Relaxed structures: SrCo2C2

In SrCo2C2, one Co atom in 10 was replaced by Mn or Ni. All runs used one cell of 25 atoms, in which the atoms and the lattice relaxed.

SrCo2C2 (I4/mmm), relaxed in r2SCAN:
{"group": "I4/mmm", "cell": {"a": 3.359, "c": 10.858}, "sites": [["C", "4e", 0, 0, 0.3365], ["Co", "4d", 0, 0.5, 0.25], ["Sr", "2a", 0, 0, 0]]}

SrCo2C2 (I4/mmm), relaxed in PBEsol:
{"group": "I4/mmm", "cell": {"a": 3.345, "c": 10.73}, "sites": [["C", "4e", 0, 0, 0.3376], ["Co", "4d", 0, 0.5, 0.25], ["Sr", "2a", 0, 0, 0]]}

Mn substituting for Co in SrCo2C2 (I4/mmm), 1 in 10, relaxed in r2SCAN:
{"group": "I-4", "cell": {"a": 7.578, "c": 10.759}, "sites": [["C", "4f", 0, 0.5, 0.5833], ["C", "8g", 0.0978, 0.8066, 0.0841], ["C", "8g", 0.099, 0.7993, 0.4151], ["Co", "2b", 0, 0, 0.5], ["Co", "8g", 0.1004, 0.305, 0.0006], ["Co", "8g", 0.1024, 0.2988, 0.4996], ["Mn", "2a", 0, 0, 0], ["Sr", "2c", 0, 0.5, 0.25], ["Sr", "8g", 0.1007, 0.7989, 0.7486]]}

Mn substituting for Co in SrCo2C2 (I4/mmm), 1 in 10, relaxed in PBEsol:
{"group": "I-4", "cell": {"a": 7.546, "c": 10.624}, "sites": [["C", "4f", 0, 0.5, 0.5845], ["C", "8g", 0.0982, 0.1941, 0.4148], ["C", "8g", 0.099, 0.2006, 0.086], ["Co", "2a", 0, 0, 0], ["Co", "8g", 0.1004, 0.6954, 0.4994], ["Co", "8g", 0.1022, 0.7011, 0.0003], ["Mn", "2b", 0, 0, 0.5], ["Sr", "2c", 0, 0.5, 0.25], ["Sr", "8g", 0.1006, 0.201, 0.7512]]}

Ni substituting for Co in SrCo2C2 (I4/mmm), 1 in 10, relaxed in r2SCAN:
{"group": "I-4", "cell": {"a": 7.493, "c": 10.923}, "sites": [["C", "4f", 0, 0.5, 0.588], ["C", "8g", 0.1007, 0.8009, 0.4123], ["C", "8g", 0.1027, 0.7936, 0.0878], ["Co", "2b", 0, 0, 0.5], ["Co", "8g", 0.0988, 0.3004, 0.5], ["Co", "8g", 0.1001, 0.2984, 0.9998], ["Ni", "2a", 0, 0, 0], ["Sr", "2c", 0, 0.5, 0.25], ["Sr", "8g", 0.1, 0.8002, 0.7503]]}

Ni substituting for Co in SrCo2C2 (I4/mmm), 1 in 10, relaxed in PBEsol:
{"group": "I-4", "cell": {"a": 7.464, "c": 10.789}, "sites": [["C", "4f", 0, 0.5, 0.589], ["C", "8g", 0.1007, 0.8007, 0.4114], ["C", "8g", 0.1025, 0.794, 0.0889], ["Co", "2b", 0, 0, 0.5], ["Co", "8g", 0.0988, 0.3004, 0.5], ["Co", "8g", 0.1001, 0.2984, 0.9998], ["Ni", "2a", 0, 0, 0], ["Sr", "2c", 0, 0.5, 0.25], ["Sr", "8g", 0.1001, 0.8002, 0.7503]]}
